Relaxed structures: Pd2Al with Sn on 2 of 8 Al sites

The cell and atoms relaxed within their starting symmetry. The learned potential PET-MAD chose the sites of any additives.

The crystal (Al6Pd16Sn2), relaxed in r2SCAN:
{"group": "Cm", "cell": {"a": 11.026, "b": 8.215, "c": 9.653, "beta": 124.72}, "sites": [["Al", "2a", 0.2222, 0.5, 0.3937], ["Al", "2a", 0.3286, 0.5, 0.1083], ["Al", "4b", 0.0298, 0.2496, 0.6102], ["Al", "4b", 0.4189, 0.2488, 0.8897], ["Pd", "2a", 0.0093, 0, 0.4409], ["Pd", "2a", 0.0158, 0.5, 0.4436], ["Pd", "2a", 0.0632, 0, 0.0511], ["Pd", "2a", 0.0757, 0.5, 0.0642], ["Pd", "2a", 0.2457, 0, 0.7858], ["Pd", "2a", 0.2485, 0.5, 0.7923], ["Pd", "2a", 0.4566, 0.5, 0.7068], ["Pd", "2a", 0.4594, 0, 0.7142], ["Pd", "4b", 0.0059, 0.2444, 0.2081], ["Pd", "4b", 0.1684, 0.2558, 0.9288], ["Pd", "4b", 0.2404, 0.256, 0.5715], ["Pd", "4b", 0.2977, 0.2613, 0.2918], ["Sn", "2a", 0.2229, 0, 0.3914], ["Sn", "2a", 0.33, 0, 0.1071]]}
